Relaxed structures from a DFT study of the Si vacancy on Si/Ti-terminated C49 TiSi2(001)

They can include metastable forms and reference structures, such as a clean host or a free molecule. Learned potentials proposed many of the starting structures, and made any amorphous part.

A slab (59 Si and 30 Ti atoms), relaxed in r2SCAN with the first 45 atoms held:
89
Lattice="8.8173 6.757 0 -8.8173 6.757 0 0 0 24" pbc="T T F"
Si -3.527 3.374 6.5
Si 0 3.374 6.5
Si 3.527 3.375 6.5
Ti -5.29 5.363 6.5
Ti -1.763 5.363 6.5
Ti 1.764 5.363 6.5
Ti 5.29 5.363 6.5
Si -7.054 7.545 6.5
Si -3.527 7.545 6.5
Si 0 7.545 6.5
Si 3.527 7.545 6.5
Si 7.054 7.545 6.5
Si -1.763 10.132 6.5
Si 1.763 10.132 6.5
Ti 0 12.12 6.5
Ti 0 1.394 8.283
Si -1.764 3.382 8.283
Si 1.763 3.382 8.283
Si -7.054 5.969 8.283
Si -3.527 5.969 8.283
Si 0 5.969 8.283
Si 3.527 5.969 8.283
Si 7.054 5.969 8.283
Ti -5.29 8.151 8.283
Ti -1.764 8.151 8.283
Ti 1.764 8.151 8.283
Ti 5.29 8.151 8.283
Si -3.527 10.139 8.283
Si 0 10.139 8.283
Si 3.527 10.139 8.283
Si -3.527 3.374 10.065
Si 0 3.374 10.065
Si 3.527 3.375 10.065
Ti -5.29 5.363 10.065
Ti -1.763 5.363 10.065
Ti 1.764 5.363 10.065
Ti 5.29 5.363 10.065
Si -7.054 7.545 10.065
Si -3.527 7.545 10.065
Si 0 7.545 10.065
Si 3.527 7.545 10.065
Si 7.054 7.545 10.065
Si -1.763 10.132 10.065
Si 1.763 10.132 10.065
Ti 0 12.12 10.065
Si -7.045 5.963 11.84
Si 3.518 5.963 11.84
Ti -5.287 8.141 11.839
Ti -1.763 8.148 11.85
Ti 1.76 8.141 11.839
Ti -0.011 1.388 11.857
Si -1.763 3.392 11.865
Si 1.757 3.398 11.851
Si -3.523 5.962 11.857
Si -0.003 5.962 11.857
Si 7.054 5.986 11.87
Ti 5.301 8.145 11.857
Si -3.523 10.157 11.857
Si -0.004 10.157 11.857
Si 3.533 10.155 11.851
Ti 5.261 5.386 13.623
Si -7.047 7.539 13.601
Si -3.526 7.535 13.621
Si 0 7.535 13.621
Si 3.52 7.539 13.601
Ti 0.029 12.142 13.623
Si -3.529 3.393 13.691
Si 0.002 3.393 13.692
Si 3.523 3.38 13.683
Ti -5.303 5.403 13.673
Ti -1.763 5.401 13.672
Ti 1.777 5.403 13.673
Si 1.767 10.137 13.683
Si 7.054 7.387 13.769
Si -1.763 10.184 13.775
Ti 0.078 1.422 15.29
Ti -5.293 8.117 15.309
Ti -1.763 8.12 15.332
Ti 1.766 8.117 15.308
Ti 5.212 8.179 15.289
Si -1.764 3.324 15.389
Si 1.769 3.38 15.382
Si -3.58 10.121 15.391
Si 0.053 10.121 15.39
Si 3.521 10.138 15.382
Si -7.125 6.152 15.501
Si -3.532 6.157 15.517
Si 0.006 6.158 15.517
Si 3.598 6.153 15.501

A slab (59 Si and 30 Ti atoms), relaxed in r2SCAN with the first 45 atoms held:
89
Lattice="8.8173 6.757 0 -8.8173 6.757 0 0 0 24" pbc="T T F"
Si -3.527 3.374 6.5
Si 0 3.374 6.5
Si 3.527 3.375 6.5
Ti -5.29 5.363 6.5
Ti -1.763 5.363 6.5
Ti 1.764 5.363 6.5
Ti 5.29 5.363 6.5
Si -7.054 7.545 6.5
Si -3.527 7.545 6.5
Si 0 7.545 6.5
Si 3.527 7.545 6.5
Si 7.054 7.545 6.5
Si -1.763 10.132 6.5
Si 1.763 10.132 6.5
Ti 0 12.12 6.5
Ti 0 1.394 8.283
Si -1.764 3.382 8.283
Si 1.763 3.382 8.283
Si -7.054 5.969 8.283
Si -3.527 5.969 8.283
Si 0 5.969 8.283
Si 3.527 5.969 8.283
Si 7.054 5.969 8.283
Ti -5.29 8.151 8.283
Ti -1.764 8.151 8.283
Ti 1.764 8.151 8.283
Ti 5.29 8.151 8.283
Si -3.527 10.139 8.283
Si 0 10.139 8.283
Si 3.527 10.139 8.283
Si -3.527 3.374 10.065
Si 0 3.374 10.065
Si 3.527 3.375 10.065
Ti -5.29 5.363 10.065
Ti -1.763 5.363 10.065
Ti 1.764 5.363 10.065
Ti 5.29 5.363 10.065
Si -7.054 7.545 10.065
Si -3.527 7.545 10.065
Si 0 7.545 10.065
Si 3.527 7.545 10.065
Si 7.054 7.545 10.065
Si -1.763 10.132 10.065
Si 1.763 10.132 10.065
Ti 0 12.12 10.065
Ti -0.007 1.395 11.837
Si -7.056 5.949 11.845
Si 0.002 5.949 11.845
Ti -5.287 8.142 11.848
Ti -1.767 8.142 11.848
Ti 1.77 8.152 11.837
Ti 5.29 8.157 11.837
Si -1.764 3.405 11.857
Si 1.795 3.396 11.888
Si -3.527 6 11.873
Si 3.533 5.961 11.851
Si 7.048 5.961 11.851
Si -3.527 10.16 11.887
Si -0.032 10.153 11.888
Si 3.527 10.162 11.857
Ti 5.291 5.422 13.639
Si -7.085 7.522 13.598
Si 0.031 7.522 13.598
Si 3.533 7.553 13.605
Si 7.047 7.553 13.605
Si -3.527 3.397 13.714
Si -0.002 3.389 13.69
Si 3.575 3.37 13.746
Ti -5.288 5.415 13.668
Ti -1.766 5.414 13.668
Ti 1.769 5.401 13.661
Si -3.527 7.613 13.653
Si -1.812 10.127 13.746
Si 1.766 10.146 13.689
Ti -0.006 12.158 13.661
Ti -0.012 1.376 15.31
Ti -5.406 8.067 15.304
Ti -1.648 8.068 15.304
Ti 1.775 8.133 15.31
Ti 5.29 8.118 15.328
Si -1.756 3.37 15.392
Si 1.764 3.355 15.374
Si 0 10.112 15.374
Si 3.519 10.127 15.391
Si -7.086 6.137 15.504
Si 0.032 6.138 15.505
Si -3.527 6.232 15.535
Si 3.506 6.197 15.505
Si 7.074 6.197 15.506

A slab (59 Si and 30 Ti atoms), relaxed in r2SCAN with the first 45 atoms held:
89
Lattice="8.8173 6.757 0 -8.8173 6.757 0 0 0 24" pbc="T T F"
Si -3.527 3.374 6.5
Si 0 3.374 6.5
Si 3.527 3.375 6.5
Ti -5.29 5.363 6.5
Ti -1.763 5.363 6.5
Ti 1.764 5.363 6.5
Ti 5.29 5.363 6.5
Si -7.054 7.545 6.5
Si -3.527 7.545 6.5
Si 0 7.545 6.5
Si 3.527 7.545 6.5
Si 7.054 7.545 6.5
Si -1.763 10.132 6.5
Si 1.763 10.132 6.5
Ti 0 12.12 6.5
Ti 0 1.394 8.283
Si -1.764 3.382 8.283
Si 1.763 3.382 8.283
Si -7.054 5.969 8.283
Si -3.527 5.969 8.283
Si 0 5.969 8.283
Si 3.527 5.969 8.283
Si 7.054 5.969 8.283
Ti -5.29 8.151 8.283
Ti -1.764 8.151 8.283
Ti 1.764 8.151 8.283
Ti 5.29 8.151 8.283
Si -3.527 10.139 8.283
Si 0 10.139 8.283
Si 3.527 10.139 8.283
Si -3.527 3.374 10.065
Si 0 3.374 10.065
Si 3.527 3.375 10.065
Ti -5.29 5.363 10.065
Ti -1.763 5.363 10.065
Ti 1.764 5.363 10.065
Ti 5.29 5.363 10.065
Si -7.054 7.545 10.065
Si -3.527 7.545 10.065
Si 0 7.545 10.065
Si 3.527 7.545 10.065
Si 7.054 7.545 10.065
Si -1.763 10.132 10.065
Si 1.763 10.132 10.065
Ti 0 12.12 10.065
Ti -0.006 1.387 11.846
Si -7.061 5.933 11.843
Si 0.001 5.963 11.843
Si 7.048 5.965 11.843
Ti -5.302 8.136 11.847
Ti -1.768 8.13 11.844
Si 3.552 10.164 11.848
Si -1.759 3.409 11.856
Si 1.784 3.392 11.889
Si -3.521 5.999 11.872
Si 3.532 5.972 11.865
Ti 1.784 8.152 11.85
Ti 5.278 8.154 11.863
Si -3.571 10.154 11.867
Si 0.011 10.155 11.856
Si -1.786 10.083 13.484
Ti 1.741 5.386 13.635
Ti 5.321 5.378 13.628
Si -7.112 7.458 13.624
Si 0.037 7.551 13.599
Si 7.047 7.554 13.607
Si 1.788 10.143 13.589
Si -3.51 3.43 13.674
Si -0.003 3.39 13.694
Ti -5.268 5.429 13.67
Ti -1.734 5.442 13.687
Si -3.543 7.603 13.658
Ti -0.053 12.131 13.656
Si 3.556 3.374 13.775
Si 3.544 7.36 13.754
Ti -0.016 1.385 15.308
Ti -5.434 8.023 15.319
Ti -1.669 8.125 15.304
Ti 1.765 8.221 15.281
Ti 5.319 8.248 15.273
Si 1.738 3.342 15.381
Si -1.766 3.409 15.385
Si 3.53 10.169 15.37
Si -3.501 6.234 15.544
Si 0.133 6.197 15.507
Si -7.16 6.055 15.582
Si 6.936 6.322 15.642
Si 0.639 10.459 15.684
Si -1.75 10.739 15.704

A slab (59 Si and 30 Ti atoms), relaxed in r2SCAN with the first 45 atoms held:
89
Lattice="8.8173 6.757 0 -8.8173 6.757 0 0 0 24" pbc="T T F"
Si -3.527 3.374 6.5
Si 0 3.374 6.5
Si 3.527 3.375 6.5
Ti -5.29 5.363 6.5
Ti -1.763 5.363 6.5
Ti 1.764 5.363 6.5
Ti 5.29 5.363 6.5
Si -7.054 7.545 6.5
Si -3.527 7.545 6.5
Si 0 7.545 6.5
Si 3.527 7.545 6.5
Si 7.054 7.545 6.5
Si -1.763 10.132 6.5
Si 1.763 10.132 6.5
Ti 0 12.12 6.5
Ti 0 1.394 8.283
Si -1.764 3.382 8.283
Si 1.763 3.382 8.283
Si -7.054 5.969 8.283
Si -3.527 5.969 8.283
Si 0 5.969 8.283
Si 3.527 5.969 8.283
Si 7.054 5.969 8.283
Ti -5.29 8.151 8.283
Ti -1.764 8.151 8.283
Ti 1.764 8.151 8.283
Ti 5.29 8.151 8.283
Si -3.527 10.139 8.283
Si 0 10.139 8.283
Si 3.527 10.139 8.283
Si -3.527 3.374 10.065
Si 0 3.374 10.065
Si 3.527 3.375 10.065
Ti -5.29 5.363 10.065
Ti -1.763 5.363 10.065
Ti 1.764 5.363 10.065
Ti 5.29 5.363 10.065
Si -7.054 7.545 10.065
Si -3.527 7.545 10.065
Si 0 7.545 10.065
Si 3.527 7.545 10.065
Si 7.054 7.545 10.065
Si -1.763 10.132 10.065
Si 1.763 10.132 10.065
Ti 0 12.12 10.065
Si -7.067 5.941 11.847
Si 3.536 5.94 11.834
Ti -5.303 8.131 11.841
Ti 5.294 8.152 11.835
Si 3.544 10.169 11.838
Ti -0.007 1.391 11.855
Si -1.751 3.406 11.858
Si 1.788 3.391 11.899
Si -3.53 5.998 11.852
Si 0.014 5.986 11.874
Si 7.04 5.972 11.857
Ti -1.752 8.132 11.855
Ti 1.759 8.154 11.861
Si -3.567 10.153 11.869
Si 0.012 10.15 11.859
Si -1.781 10.109 13.478
Ti -1.787 5.411 13.62
Ti 1.803 5.383 13.64
Si -7.107 7.466 13.632
Si 3.549 7.517 13.58
Si -3.547 7.603 13.637
Si 7.037 7.552 13.629
Si 1.784 10.15 13.596
Si 3.575 3.343 13.749
Si -3.52 3.412 13.659
Ti -5.255 5.435 13.67
Ti 5.283 5.402 13.661
Ti -0.043 12.14 13.658
Si 0.006 3.429 13.766
Si 0.035 7.367 13.79
Ti -0.007 1.394 15.334
Ti -5.404 8.008 15.316
Ti -1.745 8.226 15.266
Ti 1.894 8.222 15.274
Ti 5.241 8.186 15.301
Si 1.816 3.346 15.399
Si -1.821 3.405 15.386
Si 3.541 10.206 15.361
Si -3.411 6.221 15.525
Si 3.474 6.18 15.508
Si -7.146 6.043 15.576
Si 6.995 6.333 15.656
Si 0.589 10.391 15.67
Si -1.8 10.765 15.717

A slab (59 Si and 30 Ti atoms), relaxed in r2SCAN with the first 45 atoms held:
89
Lattice="8.8173 6.757 0 -8.8173 6.757 0 0 0 24" pbc="T T F"
Si -3.527 3.374 6.5
Si 0 3.374 6.5
Si 3.527 3.375 6.5
Ti -5.29 5.363 6.5
Ti -1.763 5.363 6.5
Ti 1.764 5.363 6.5
Ti 5.29 5.363 6.5
Si -7.054 7.545 6.5
Si -3.527 7.545 6.5
Si 0 7.545 6.5
Si 3.527 7.545 6.5
Si 7.054 7.545 6.5
Si -1.763 10.132 6.5
Si 1.763 10.132 6.5
Ti 0 12.12 6.5
Ti 0 1.394 8.283
Si -1.764 3.382 8.283
Si 1.763 3.382 8.283
Si -7.054 5.969 8.283
Si -3.527 5.969 8.283
Si 0 5.969 8.283
Si 3.527 5.969 8.283
Si 7.054 5.969 8.283
Ti -5.29 8.151 8.283
Ti -1.764 8.151 8.283
Ti 1.764 8.151 8.283
Ti 5.29 8.151 8.283
Si -3.527 10.139 8.283
Si 0 10.139 8.283
Si 3.527 10.139 8.283
Si -3.527 3.374 10.065
Si 0 3.374 10.065
Si 3.527 3.375 10.065
Ti -5.29 5.363 10.065
Ti -1.763 5.363 10.065
Ti 1.764 5.363 10.065
Ti 5.29 5.363 10.065
Si -7.054 7.545 10.065
Si -3.527 7.545 10.065
Si 0 7.545 10.065
Si 3.527 7.545 10.065
Si 7.054 7.545 10.065
Si -1.763 10.132 10.065
Si 1.763 10.132 10.065
Ti 0 12.12 10.065
Ti 0 1.401 11.837
Si -3.529 5.949 11.845
Si 3.529 5.949 11.845
Ti -1.76 8.143 11.848
Ti 1.76 8.143 11.848
Ti -5.297 8.152 11.837
Ti 5.297 8.152 11.837
Si -1.763 3.405 11.857
Si 1.763 3.405 11.857
Si -7.06 5.961 11.851
Si 0 6 11.873
Si 7.06 5.961 11.85
Si -3.495 10.153 11.888
Si 0 10.16 11.886
Si 3.495 10.153 11.888
Si -3.558 7.522 13.598
Si 3.558 7.522 13.598
Si -7.061 7.554 13.605
Si 7.061 7.553 13.604
Ti 0 12.178 13.638
Si -3.524 3.389 13.689
Si 0 3.397 13.713
Si 3.524 3.39 13.69
Ti -5.296 5.401 13.662
Ti -1.761 5.414 13.668
Ti 1.761 5.414 13.668
Ti 5.296 5.401 13.661
Si 0 7.613 13.653
Si -1.715 10.127 13.746
Si 1.715 10.127 13.746
Ti 0 1.361 15.328
Ti -5.302 8.133 15.31
Ti -1.878 8.068 15.305
Ti 1.879 8.069 15.305
Ti 5.303 8.133 15.31
Si -1.771 3.37 15.391
Si 1.771 3.37 15.391
Si -3.527 10.112 15.374
Si 3.527 10.112 15.373
Si -3.558 6.138 15.505
Si 3.559 6.138 15.505
Si -7.034 6.197 15.505
Si 0 6.234 15.536
Si 7.034 6.196 15.505

A slab (59 Si and 30 Ti atoms), relaxed in r2SCAN with the first 45 atoms held:
89
Lattice="8.8173 6.757 0 -8.8173 6.757 0 0 0 24" pbc="T T F"
Si -3.527 3.374 6.5
Si 0 3.374 6.5
Si 3.527 3.375 6.5
Ti -5.29 5.363 6.5
Ti -1.763 5.363 6.5
Ti 1.764 5.363 6.5
Ti 5.29 5.363 6.5
Si -7.054 7.545 6.5
Si -3.527 7.545 6.5
Si 0 7.545 6.5
Si 3.527 7.545 6.5
Si 7.054 7.545 6.5
Si -1.763 10.132 6.5
Si 1.763 10.132 6.5
Ti 0 12.12 6.5
Ti 0 1.394 8.283
Si -1.764 3.382 8.283
Si 1.763 3.382 8.283
Si -7.054 5.969 8.283
Si -3.527 5.969 8.283
Si 0 5.969 8.283
Si 3.527 5.969 8.283
Si 7.054 5.969 8.283
Ti -5.29 8.151 8.283
Ti -1.764 8.151 8.283
Ti 1.764 8.151 8.283
Ti 5.29 8.151 8.283
Si -3.527 10.139 8.283
Si 0 10.139 8.283
Si 3.527 10.139 8.283
Si -3.527 3.374 10.065
Si 0 3.374 10.065
Si 3.527 3.375 10.065
Ti -5.29 5.363 10.065
Ti -1.763 5.363 10.065
Ti 1.764 5.363 10.065
Ti 5.29 5.363 10.065
Si -7.054 7.545 10.065
Si -3.527 7.545 10.065
Si 0 7.545 10.065
Si 3.527 7.545 10.065
Si 7.054 7.545 10.065
Si -1.763 10.132 10.065
Si 1.763 10.132 10.065
Ti 0 12.12 10.065
Ti -0.007 1.397 11.841
Si -7.055 5.954 11.845
Si 3.539 5.971 11.847
Ti -5.284 8.133 11.844
Ti -1.755 8.136 11.85
Ti 5.284 8.15 11.833
Si -1.76 3.401 11.853
Si 1.793 3.393 11.892
Si -3.535 5.999 11.859
Si 0.004 5.963 11.857
Si 7.048 5.964 11.85
Ti 1.751 8.146 11.852
Si -0.028 10.146 11.896
Si -3.526 10.158 11.875
Si 3.516 10.159 11.851
Ti -1.798 5.387 13.624
Ti 1.808 5.377 13.628
Ti 5.28 5.418 13.643
Si -7.078 7.531 13.602
Si -3.522 7.595 13.647
Si 3.516 7.556 13.618
Si 7.047 7.555 13.606
Si -3.528 3.376 13.677
Si 3.595 3.353 13.735
Ti -5.278 5.407 13.669
Si 0.027 7.355 13.728
Si -1.809 10.14 13.702
Si 1.773 10.142 13.689
Ti 0 12.174 13.653
Si 0.005 3.424 13.758
Ti -0.01 1.38 15.321
Ti -5.372 8.035 15.309
Ti -1.705 8.128 15.308
Ti 5.291 8.101 15.321
Si -1.811 3.373 15.384
Si 1.819 3.352 15.375
Ti 1.797 8.189 15.354
Si 3.562 10.14 15.373
Si -0.033 10.283 15.389
Si -7.088 6.144 15.504
Si -3.469 6.172 15.516
Si 3.454 6.169 15.505
Si 7.08 6.187 15.501
Si -0.005 8.759 17.065

A slab (59 Si and 30 Ti atoms), relaxed in r2SCAN with the first 45 atoms held:
89
Lattice="8.8173 6.757 0 -8.8173 6.757 0 0 0 24" pbc="T T F"
Si -3.527 3.374 6.5
Si 0 3.374 6.5
Si 3.527 3.375 6.5
Ti -5.29 5.363 6.5
Ti -1.763 5.363 6.5
Ti 1.764 5.363 6.5
Ti 5.29 5.363 6.5
Si -7.054 7.545 6.5
Si -3.527 7.545 6.5
Si 0 7.545 6.5
Si 3.527 7.545 6.5
Si 7.054 7.545 6.5
Si -1.763 10.132 6.5
Si 1.763 10.132 6.5
Ti 0 12.12 6.5
Ti 0 1.394 8.283
Si -1.764 3.382 8.283
Si 1.763 3.382 8.283
Si -7.054 5.969 8.283
Si -3.527 5.969 8.283
Si 0 5.969 8.283
Si 3.527 5.969 8.283
Si 7.054 5.969 8.283
Ti -5.29 8.151 8.283
Ti -1.764 8.151 8.283
Ti 1.764 8.151 8.283
Ti 5.29 8.151 8.283
Si -3.527 10.139 8.283
Si 0 10.139 8.283
Si 3.527 10.139 8.283
Si -3.527 3.374 10.065
Si 0 3.374 10.065
Si 3.527 3.375 10.065
Ti -5.29 5.363 10.065
Ti -1.763 5.363 10.065
Ti 1.764 5.363 10.065
Ti 5.29 5.363 10.065
Si -7.054 7.545 10.065
Si -3.527 7.545 10.065
Si 0 7.545 10.065
Si 3.527 7.545 10.065
Si 7.054 7.545 10.065
Si -1.763 10.132 10.065
Si 1.763 10.132 10.065
Ti 0 12.12 10.065
Si -7.045 5.963 11.84
Si 3.518 5.963 11.84
Ti -5.287 8.141 11.839
Ti -1.764 8.148 11.85
Ti 1.76 8.141 11.839
Ti -0.011 1.388 11.857
Si -1.763 3.392 11.865
Si 1.757 3.398 11.851
Si -3.523 5.961 11.857
Si -0.003 5.962 11.857
Si 7.054 5.986 11.87
Ti 5.301 8.145 11.857
Si -3.523 10.156 11.857
Si -0.004 10.156 11.857
Si 3.533 10.155 11.851
Ti 5.261 5.385 13.623
Si -7.047 7.538 13.601
Si -3.526 7.534 13.622
Si 0 7.535 13.621
Si 3.52 7.538 13.601
Ti 0.029 12.142 13.623
Si -3.529 3.392 13.691
Si 0.002 3.393 13.692
Si 3.523 3.38 13.683
Ti -5.304 5.402 13.673
Ti -1.763 5.401 13.672
Ti 1.777 5.402 13.673
Si 1.767 10.137 13.683
Si 7.054 7.386 13.77
Si -1.763 10.183 13.775
Ti 0.078 1.422 15.29
Ti -5.293 8.116 15.308
Ti -1.764 8.119 15.332
Ti 1.766 8.117 15.308
Ti 5.212 8.179 15.29
Si -1.764 3.324 15.389
Si 1.769 3.38 15.382
Si -3.58 10.12 15.39
Si 0.053 10.12 15.39
Si 3.522 10.137 15.382
Si -7.126 6.151 15.501
Si -3.533 6.156 15.517
Si 0.006 6.157 15.517
Si 3.598 6.152 15.502

A slab (84 Si and 42 Ti atoms), relaxed in r2SCAN with the first 63 atoms held:
126
Lattice="12.3443 -6.757 0 0 13.514 0 0 0 24" pbc="T T F"
Si 8.817 -3.382 6.5
Ti 3.527 -1.394 6.5
Ti 7.054 -1.394 6.5
Ti 10.581 -1.394 6.5
Si 1.764 0.788 6.5
Si 5.29 0.788 6.5
Si 8.817 0.788 6.5
Si 0 3.375 6.5
Si 3.527 3.375 6.5
Si 7.054 3.375 6.5
Si 10.581 3.375 6.5
Ti 1.764 5.363 6.5
Ti 5.29 5.363 6.5
Ti 8.817 5.363 6.5
Si 0 7.545 6.5
Si 3.527 7.545 6.5
Si 7.054 7.545 6.5
Si 10.581 7.545 6.5
Si 1.764 10.132 6.5
Si 5.29 10.132 6.5
Ti 0 12.12 6.5
Si 7.054 -3.375 8.283
Si 10.581 -3.375 8.283
Si 1.764 -0.788 8.283
Si 5.29 -0.788 8.283
Si 8.817 -0.788 8.283
Ti 0 1.394 8.283
Ti 3.527 1.394 8.283
Ti 7.054 1.394 8.283
Ti 10.581 1.394 8.283
Si 1.764 3.382 8.283
Si 5.29 3.382 8.283
Si 8.817 3.382 8.283
Si 0 5.969 8.283
Si 3.527 5.969 8.283
Si 7.054 5.969 8.283
Si 10.581 5.969 8.283
Ti 1.764 8.151 8.283
Ti 5.29 8.151 8.283
Ti 8.817 8.151 8.283
Si 0 10.139 8.283
Si 3.527 10.139 8.283
Si 8.817 -3.382 10.065
Ti 3.527 -1.394 10.065
Ti 7.054 -1.394 10.065
Ti 10.581 -1.394 10.065
Si 1.764 0.788 10.065
Si 5.29 0.788 10.065
Si 8.817 0.788 10.065
Si 0 3.375 10.065
Si 3.527 3.375 10.065
Si 7.054 3.375 10.065
Si 10.581 3.375 10.065
Ti 1.764 5.363 10.065
Ti 5.29 5.363 10.065
Ti 8.817 5.363 10.065
Si 0 7.545 10.065
Si 3.527 7.545 10.065
Si 7.054 7.545 10.065
Si 10.581 7.545 10.065
Si 1.764 10.132 10.065
Si 5.29 10.132 10.065
Ti 0 12.12 10.065
Ti 0 1.391 11.847
Ti 3.527 1.391 11.847
Ti 7.054 1.391 11.847
Ti 10.581 1.391 11.847
Ti 1.763 8.148 11.847
Ti 5.29 8.148 11.847
Ti 8.817 8.148 11.847
Si 7.054 -3.357 11.861
Si 10.581 -3.357 11.861
Si 1.764 -0.791 11.855
Si 5.29 -0.791 11.855
Si 8.817 -0.791 11.855
Si 1.764 3.4 11.861
Si 5.29 3.4 11.861
Si 8.817 3.4 11.861
Si 0 5.966 11.855
Si 3.527 5.966 11.855
Si 7.054 5.966 11.855
Si 10.581 5.966 11.855
Si 0 10.157 11.861
Si 3.527 10.157 11.861
Si 1.764 0.776 13.63
Si 5.29 0.776 13.63
Si 8.817 0.776 13.63
Si 0 7.533 13.63
Si 3.527 7.533 13.63
Si 7.054 7.533 13.63
Si 10.581 7.533 13.63
Si 8.817 -3.368 13.706
Ti 3.527 -1.353 13.66
Ti 7.054 -1.353 13.66
Ti 10.581 -1.353 13.66
Si 0 3.389 13.706
Si 3.527 3.389 13.706
Si 7.054 3.389 13.706
Si 10.581 3.389 13.706
Ti 1.764 5.404 13.66
Ti 5.29 5.404 13.66
Ti 8.817 5.404 13.66
Si 1.764 10.146 13.706
Si 5.29 10.146 13.706
Ti 0 12.161 13.66
Ti 0 1.375 15.328
Ti 3.527 1.375 15.328
Ti 7.054 1.375 15.328
Ti 10.581 1.375 15.328
Ti 1.764 8.132 15.328
Ti 5.29 8.132 15.328
Ti 8.817 8.132 15.328
Si 7.054 -3.381 15.4
Si 10.581 -3.381 15.4
Si 1.764 3.376 15.4
Si 5.29 3.376 15.4
Si 8.817 3.376 15.4
Si 0 10.133 15.4
Si 3.527 10.133 15.4
Si 1.763 -0.602 15.529
Si 5.29 -0.602 15.529
Si 8.817 -0.602 15.529
Si 0 6.155 15.529
Si 3.527 6.155 15.529
Si 7.054 6.155 15.529
Si 10.581 6.155 15.529

A slab (83 Si and 42 Ti atoms), relaxed in r2SCAN with the first 63 atoms held:
125
Lattice="12.3443 -6.757 0 0 13.514 0 0 0 24" pbc="T T F"
Si 8.817 -3.382 6.5
Ti 3.527 -1.394 6.5
Ti 7.054 -1.394 6.5
Ti 10.581 -1.394 6.5
Si 1.764 0.788 6.5
Si 5.29 0.788 6.5
Si 8.817 0.788 6.5
Si 0 3.375 6.5
Si 3.527 3.375 6.5
Si 7.054 3.375 6.5
Si 10.581 3.375 6.5
Ti 1.764 5.363 6.5
Ti 5.29 5.363 6.5
Ti 8.817 5.363 6.5
Si 0 7.545 6.5
Si 3.527 7.545 6.5
Si 7.054 7.545 6.5
Si 10.581 7.545 6.5
Si 1.764 10.132 6.5
Si 5.29 10.132 6.5
Ti 0 12.12 6.5
Si 7.054 -3.375 8.283
Si 10.581 -3.375 8.283
Si 1.764 -0.788 8.283
Si 5.29 -0.788 8.283
Si 8.817 -0.788 8.283
Ti 0 1.394 8.283
Ti 3.527 1.394 8.283
Ti 7.054 1.394 8.283
Ti 10.581 1.394 8.283
Si 1.764 3.382 8.283
Si 5.29 3.382 8.283
Si 8.817 3.382 8.283
Si 0 5.969 8.283
Si 3.527 5.969 8.283
Si 7.054 5.969 8.283
Si 10.581 5.969 8.283
Ti 1.764 8.151 8.283
Ti 5.29 8.151 8.283
Ti 8.817 8.151 8.283
Si 0 10.139 8.283
Si 3.527 10.139 8.283
Si 8.817 -3.382 10.065
Ti 3.527 -1.394 10.065
Ti 7.054 -1.394 10.065
Ti 10.581 -1.394 10.065
Si 1.764 0.788 10.065
Si 5.29 0.788 10.065
Si 8.817 0.788 10.065
Si 0 3.375 10.065
Si 3.527 3.375 10.065
Si 7.054 3.375 10.065
Si 10.581 3.375 10.065
Ti 1.764 5.363 10.065
Ti 5.29 5.363 10.065
Ti 8.817 5.363 10.065
Si 0 7.545 10.065
Si 3.527 7.545 10.065
Si 7.054 7.545 10.065
Si 10.581 7.545 10.065
Si 1.764 10.132 10.065
Si 5.29 10.132 10.065
Ti 0 12.12 10.065
Ti 12.343 -5.371 11.843
Si 12.336 -0.793 11.842
Ti 7.056 1.386 11.843
Ti 10.578 1.39 11.843
Si 7.062 5.963 11.842
Ti 8.82 8.147 11.843
Si 7.051 -3.358 11.854
Si 10.579 -3.357 11.855
Si 1.767 -0.793 11.855
Si 5.287 -0.793 11.855
Si 8.821 -0.794 11.854
Ti 3.527 1.393 11.852
Si 1.764 3.398 11.861
Si 5.29 3.398 11.861
Si 8.82 3.4 11.855
Si 3.527 5.99 11.874
Si 10.577 5.963 11.854
Ti 1.774 8.146 11.859
Ti 5.279 8.146 11.859
Si 3.527 10.149 11.866
Si 0.002 10.156 11.854
Si 1.762 0.777 13.627
Si 5.292 0.777 13.628
Si 8.823 0.776 13.623
Si 12.336 0.781 13.605
Ti 1.735 5.383 13.626
Ti 5.319 5.383 13.626
Si 7.062 7.537 13.605
Si 10.575 7.533 13.623
Si 8.821 -3.368 13.696
Si 12.334 -3.379 13.693
Ti 3.527 -1.353 13.667
Ti 10.594 -1.361 13.672
Ti 7.057 -1.347 13.656
Si 7.064 3.378 13.693
Si 10.577 3.39 13.697
Ti 8.804 5.396 13.672
Ti 12.341 5.41 13.656
Si 1.76 10.152 13.692
Si 5.294 10.152 13.692
Si 3.527 3.421 13.773
Si 3.527 7.39 13.773
Ti 12.338 -5.395 15.325
Ti 3.527 1.363 15.337
Ti 7.061 1.362 15.325
Ti 10.584 1.37 15.313
Ti 8.815 8.128 15.313
Ti 1.683 8.185 15.292
Ti 5.371 8.185 15.292
Si 7.063 -3.361 15.387
Si 10.567 -3.392 15.394
Si 1.717 3.355 15.392
Si 5.337 3.354 15.392
Si 8.831 3.365 15.394
Si 12.336 3.396 15.387
Si 3.527 10.092 15.389
Si 1.756 -0.608 15.522
Si 5.298 -0.608 15.523
Si 8.83 -0.604 15.521
Si 0.063 6.155 15.505
Si 6.991 6.155 15.506
Si 10.568 6.153 15.521
